Relaxed structures: Cu(111) on NbC(001) (rock salt structure)

The metal film is strained to fit the substrate, and the learned potential PET-MAD placed it. DFT then relaxed the substrate's upper half and the film's two nearest planes, with the rest of the film rigid.

The interface (20 C, 36 Cu and 20 Nb atoms), relaxed in r2SCAN+rVV10:
76
Lattice="3.1645 3.1645 0 -6.3291 9.4936 0 0 0 26.273" pbc="T T F"
C -0.001 3.163 5.5
C 3.164 3.163 5.5
C -3.165 6.328 5.5
C -0.001 6.328 5.5
C -3.165 9.492 5.5
Nb 1.582 1.582 5.676
Nb -1.583 4.746 5.676
Nb 1.582 4.746 5.676
Nb -4.747 7.911 5.676
Nb -1.583 7.911 5.676
Nb 0 0 7.774
C 1.582 1.582 7.774
Nb 0 3.164 7.774
C -1.582 4.747 7.774
C 1.582 4.747 7.774
Nb -3.164 6.329 7.774
Nb 0 6.329 7.774
C -4.747 7.911 7.774
C -1.582 7.911 7.774
Nb -3.164 9.494 7.774
C -0.003 3.166 10.023
Nb -1.583 4.746 9.964
Nb 1.578 4.75 9.967
C -3.163 6.328 10.023
Nb -4.753 7.915 9.974
Nb -1.58 7.91 9.967
C -6.326 9.491 10.046
C -3.17 9.496 10.047
Nb -4.742 11.072 9.974
C -0.002 6.329 10.053
Nb -0.009 3.17 12.135
Nb -3.16 6.32 12.134
Nb 3.157 3.168 12.184
C 1.584 4.745 12.213
Nb -0.003 6.326 12.214
C -1.584 7.912 12.212
Nb -3.161 9.487 12.185
C 1.57 1.594 12.277
C -1.583 4.747 12.306
C -4.735 7.9 12.28
Cu 1.739 4.621 14.239
Cu -1.698 8.058 14.238
Cu 1.17 2.038 14.326
Cu -4.28 7.489 14.329
Cu -0.689 3.916 14.623
Cu -2.4 5.625 14.613
Cu 0.043 6.361 14.843
Cu -5.956 9.193 14.799
Cu -3.454 9.856 14.802
Cu -0.409 2.362 16.495
Cu -0.795 9.079 16.489
Cu 2.007 3.114 16.593
Cu -3.21 8.329 16.596
Cu -2.1 4.223 16.715
Cu 0.336 4.858 16.671
Cu -1.464 6.658 16.667
Cu -4.934 10.199 16.706
Cu -2.452 10.882 16.707
Cu -0.049 0.98 18.679
Cu -1.807 2.738 18.679
Cu 0.655 3.441 18.679
Cu -1.103 5.2 18.679
Cu -2.861 6.958 18.679
Cu -0.4 7.661 18.679
Cu -4.62 8.716 18.679
Cu -2.158 9.419 18.679
Cu -3.916 11.177 18.679
Cu 1.006 2.035 20.735
Cu -0.752 3.793 20.735
Cu 1.71 4.496 20.735
Cu -2.51 5.551 20.735
Cu -0.049 6.254 20.735
Cu -4.268 7.309 20.735
Cu -1.807 8.012 20.735
Cu -6.026 9.067 20.735
Cu -3.565 9.771 20.735

The substrate's slab alone (20 C and 20 Nb atoms), relaxed in r2SCAN+rVV10:
40
Lattice="3.1645 3.1645 0 -6.3291 9.4936 0 0 0 26.273" pbc="T T F"
C -0.001 3.163 5.5
C 3.164 3.163 5.5
C -3.165 6.328 5.5
C -0.001 6.328 5.5
C -3.165 9.492 5.5
Nb 1.582 1.582 5.676
Nb -1.583 4.746 5.676
Nb 1.582 4.746 5.676
Nb -4.747 7.911 5.676
Nb -1.583 7.911 5.676
Nb 0 0 7.774
C 1.582 1.582 7.774
Nb 0 3.164 7.774
C -1.582 4.747 7.774
C 1.582 4.747 7.774
Nb -3.164 6.329 7.774
Nb 0 6.329 7.774
C -4.747 7.911 7.774
C -1.582 7.911 7.774
Nb -3.164 9.494 7.774
Nb 1.581 1.581 9.943
Nb -1.583 4.745 9.943
Nb 1.581 4.745 9.943
Nb -4.748 7.91 9.943
Nb -1.583 7.91 9.943
C -0.001 3.163 10.051
C 3.164 3.163 10.051
C -3.165 6.328 10.051
C -0.001 6.328 10.051
C -3.165 9.492 10.051
Nb -0.001 3.163 12.104
Nb 3.164 3.163 12.104
Nb -3.165 6.328 12.104
Nb -0.001 6.328 12.104
Nb -3.165 9.492 12.104
C 1.581 1.581 12.271
C -1.583 4.745 12.271
C 1.581 4.745 12.271
C -4.748 7.91 12.271
C -1.583 7.91 12.271

The strained film alone (36 Cu atoms), relaxed in r2SCAN+rVV10:
36
Lattice="3.1645 3.1645 0 -6.3291 9.4936 0 0 0 26.273" pbc="T T F"
Cu 0.509 1.498 14.446
Cu -1.249 3.256 14.446
Cu 1.212 3.959 14.446
Cu -3.008 5.014 14.446
Cu -0.546 5.717 14.446
Cu -2.304 7.475 14.446
Cu -4.062 9.233 14.446
Cu -1.601 9.937 14.446
Cu -3.359 11.695 14.446
Cu -0.919 1.829 16.474
Cu 1.542 2.533 16.474
Cu -0.216 4.291 16.474
Cu -1.974 6.049 16.474
Cu 0.487 6.752 16.474
Cu -3.732 7.807 16.474
Cu -1.271 8.51 16.474
Cu -5.49 9.565 16.474
Cu -3.029 10.268 16.474
Cu 0.116 2.868 18.515
Cu 2.577 3.571 18.515
Cu -1.642 4.626 18.515
Cu 0.819 5.329 18.515
Cu -3.401 6.384 18.515
Cu -0.939 7.087 18.515
Cu -5.159 8.142 18.515
Cu -2.697 8.845 18.515
Cu -4.455 10.603 18.515
Cu 0.467 1.461 20.571
Cu -1.291 3.219 20.571
Cu 1.17 3.923 20.571
Cu -3.049 4.977 20.571
Cu -0.588 5.681 20.571
Cu -2.346 7.439 20.571
Cu -4.104 9.197 20.571
Cu -1.643 9.9 20.571
Cu -3.401 11.658 20.571
